Relaxed structures: I4/m Nb5Te4(110) on Pnma GeSe(100)

4 cells of Nb5Te4(110) on 6 of GeSe(100), with [1-13] along [001]; the film is strained by +0.2% and −3.8% in the plane and +1.7% along its normal. The learned potential PET-MAD placed the film on the substrate, for up to three pairs of terminations. DFT then relaxed up to 6 Å on each side of the interface, with the rest of the substrate held and the rest of the film rigid, and the same atoms of each slab alone.

The strained slab of I4/m Nb5Te4(110) alone (40 Nb and 32 Te atoms), relaxed in r2SCAN+rVV10:
72
Lattice="0 9.1422 0 -11.3563 0 0 0 0 26.88" pbc="T T F"
Te -8.164 3.988 6.85
Te -2.485 8.559 6.85
Te -5.191 1.894 7.197
Te -10.869 6.466 7.197
Nb -11.324 0.059 7.877
Nb -2.456 2.042 7.87
Nb -5.646 4.63 7.876
Nb -8.135 6.613 7.87
Te -8.464 0.398 8.059
Te -2.785 4.969 8.059
Te -11.2 2.807 8.21
Te -5.522 7.378 8.21
Nb -3.902 0.219 9.287
Nb -7.114 2.721 9.256
Nb -9.581 4.79 9.287
Nb -1.436 7.292 9.256
Nb -4.23 3.134 9.859
Nb -9.908 7.705 9.859
Nb -1.315 0.886 10.044
Nb -6.993 5.457 10.044
Nb -9.889 1.394 10.341
Nb -1.545 3.728 10.349
Nb -4.211 5.965 10.341
Nb -7.223 8.299 10.349
Te -5.69 1.23 11.385
Te -0.012 5.801 11.385
Te -8.539 3.488 11.581
Te -2.861 8.059 11.581
Nb -3.052 1.641 12.229
Nb -5.891 3.926 12.229
Nb -8.73 6.212 12.229
Nb -0.213 8.497 12.229
Te -0.325 2.186 12.479
Te -3.164 4.472 12.479
Te -6.003 6.757 12.479
Te -8.842 9.043 12.479
Te -3.804 0.704 14.734
Te -6.643 2.989 14.734
Te -9.482 5.275 14.734
Te -0.965 7.56 14.734
Nb -1.081 1.25 14.983
Nb -3.92 3.536 14.983
Nb -6.759 5.821 14.983
Nb -9.598 8.107 14.983
Te -9.771 1.698 15.591
Te -1.253 3.983 15.591
Te -4.092 6.269 15.591
Te -6.931 8.555 15.591
Nb -5.538 1.455 16.845
Nb -8.377 3.741 16.845
Nb -11.216 6.026 16.845
Nb -2.699 8.312 16.845
Nb -2.753 2.073 17.199
Nb -5.592 4.358 17.199
Nb -8.431 6.644 17.199
Nb -11.27 8.929 17.199
Nb -8.485 0.397 17.786
Nb -11.324 2.682 17.786
Nb -2.807 4.968 17.786
Nb -5.646 7.253 17.786
Te -4.244 0.162 19.073
Te -7.083 2.447 19.073
Te -9.922 4.733 19.073
Te -1.405 7.019 19.073
Nb -1.528 0.674 19.215
Nb -4.367 2.96 19.215
Nb -7.206 5.245 19.215
Nb -10.045 7.531 19.215
Te -10.227 1.11 19.986
Te -1.71 3.396 19.986
Te -4.549 5.681 19.986
Te -7.388 7.967 19.986
